Relaxed structures from a DFT study of these cases:
- solid Zr(hmds)(C5H5)Cl2; molecular crystal, 2 formula units per primitive cell, hypothetical packing copied from the Ti analogue
- gaseous Zr(hmds)(C5H5)Cl2; 2 formula units per primitive cell, hypothetical packing copied from the Ti analogue

They can include metastable forms, forms that only their symmetry keeps from distorting, and reference structures, such as a clean host or a free molecule. Many lattices were held, and may come from another functional.

The crystal (ZrSi2C11H23NCl2), relaxed in rev-vdW-DF2 with the lattice free:
{"group": "P-1", "cell": {"a": 6.803, "b": 8.908, "c": 14.294, "alpha": 82.84, "beta": 86.3, "gamma": 80.54}, "sites": [["C", "2i", 0.1372, 0.4333, 0.1895], ["C", "2i", 0.1413, 0.1891, 0.9831], ["C", "2i", 0.2236, 0.6047, 0.6698], ["C", "2i", 0.2274, 0.1865, 0.4977], ["C", "2i", 0.2423, 0.0332, 0.5402], ["C", "2i", 0.2714, 0.5699, 0.8794], ["C", "2i", 0.3607, 0.2597, 0.5426], ["C", "2i", 0.3806, 0.9787, 0.8497], ["C", "2i", 0.3838, 0.0112, 0.6116], ["C", "2i", 0.4389, 0.7567, 0.1053], ["C", "2i", 0.4592, 0.1507, 0.6124], ["Cl", "2i", 0.08, 0.9993, 0.267], ["Cl", "2i", 0.1587, 0.6135, 0.3994], ["H", "2i", 0.0078, 0.1396, 0.9711], ["H", "2i", 0.09, 0.3067, 0.0002], ["H", "2i", 0.1299, 0.2404, 0.4414], ["H", "2i", 0.1549, 0.5774, 0.6076], ["H", "2i", 0.1599, 0.9464, 0.5226], ["H", "2i", 0.1666, 0.3085, 0.1862], ["H", "2i", 0.1841, 0.4904, 0.1206], ["H", "2i", 0.1852, 0.7295, 0.6724], ["H", "2i", 0.2082, 0.6914, 0.8831], ["H", "2i", 0.2127, 0.1228, 0.0458], ["H", "2i", 0.2307, 0.4598, 0.2433], ["H", "2i", 0.2501, 0.5088, 0.9503], ["H", "2i", 0.2583, 0.9292, 0.8251], ["H", "2i", 0.3323, 0.8593, 0.0812], ["H", "2i", 0.3741, 0.7046, 0.1718], ["H", "2i", 0.3825, 0.3787, 0.5263], ["H", "2i", 0.3872, 0.5765, 0.6592], ["H", "2i", 0.4245, 0.9111, 0.9173], ["H", "2i", 0.4281, 0.8294, 0.3421], ["H", "2i", 0.4286, 0.9046, 0.6566], ["H", "2i", 0.4325, 0.5637, 0.8627], ["H", "2i", 0.4482, 0.6753, 0.0527], ["H", "2i", 0.4892, 0.0381, 0.2], ["N", "2i", 0.1879, 0.3016, 0.7809], ["Si", "2i", 0.1367, 0.5036, 0.7848], ["Si", "2i", 0.3143, 0.1842, 0.875], ["Zr", "2i", 0.1063, 0.2031, 0.6708]]}

A free molecule (11 C, 2 Cl, 23 H, 1 N, 2 Si and 1 Zr atoms), relaxed in rev-vdW-DF2:
40
pbc="F F F"
H 1.668 3.084 -0.082
H 0.059 3.445 -0.75
H 1.474 3.388 -1.827
H -1.037 1.426 -2.977
H -0.582 -0.287 -2.846
H 0.49 0.857 -3.683
H 3.175 0.399 -0.715
H 2.911 0.958 -2.378
H 2.444 -0.688 -1.934
H -2.06 2.66 -1.165
H -3.528 2.127 -0.325
H -2.815 1.098 -1.584
H -2.362 -1.154 1.931
H -2.84 -1.233 0.209
H -3.738 -0.2 1.341
H -1.022 1.698 2.94
H -2.525 2.467 2.372
H -0.951 3.023 1.753
H 3.106 -2.483 -0.446
H 2.924 -3.462 2.054
H 0.6 -2.321 -1.468
H 0.317 -3.894 2.596
H -1.118 -3.169 0.43
Cl 3.099 -0.042 1.932
Cl -0.093 -0.965 3.497
N -0.014 0.36 0.185
C 1.005 2.918 -0.947
C -0.191 0.744 -2.823
C 2.48 0.348 -1.564
C -2.573 1.778 -0.754
C -2.73 -0.565 1.08
C -1.522 2.132 2.062
C 2.186 -2.777 0.054
C 2.092 -3.307 1.371
C 0.872 -2.688 -0.481
C 0.725 -3.53 1.656
C -0.033 -3.139 0.517
Si 0.77 1.074 -1.233
Si -1.644 0.911 0.64
Zr 0.98 -0.992 1.366

A free molecule (11 C, 2 Cl, 23 H, 1 N, 2 Si and 1 Zr atoms), relaxed in rev-vdW-DF2:
40
pbc="F F F"
H 0.868 -0.85 3.406
H 0.511 0.893 3.435
H 2.194 0.329 3.539
H 1.566 2.632 0.843
H 2.236 1.733 -0.536
H 3.168 1.874 0.969
H 2.482 -2.154 1.311
H 3.661 -0.818 1.283
H 2.922 -1.382 -0.224
H -0.408 2.524 2.338
H -2.025 2.994 1.783
H -0.643 3.13 0.678
H -3.066 0.258 -1.126
H -2.061 1.705 -1.437
H -3.446 1.798 -0.333
H -2.862 -1.09 1.81
H -3.433 0.48 2.431
H -1.937 -0.242 3.074
H 1.644 -2.942 -3.232
H -0.957 -2.837 -3.937
H 2.356 -0.506 -2.308
H -1.854 -0.342 -3.446
H 0.199 1.105 -2.444
Cl 0.764 -3.68 -0.308
Cl -2.583 -2.399 -0.949
N -0.133 -0.212 0.409
C 1.218 0.138 3.063
C 2.151 1.746 0.563
C 2.72 -1.19 0.84
C -1.084 2.507 1.472
C -2.618 1.148 -0.666
C -2.535 -0.099 2.16
C 1.002 -2.067 -3.183
C -0.36 -2.01 -3.558
C 1.373 -0.787 -2.68
C -0.837 -0.695 -3.287
C 0.239 0.065 -2.76
Si 1.418 0.126 1.191
Si -1.539 0.788 0.839
Zr -0.311 -1.673 -1.022
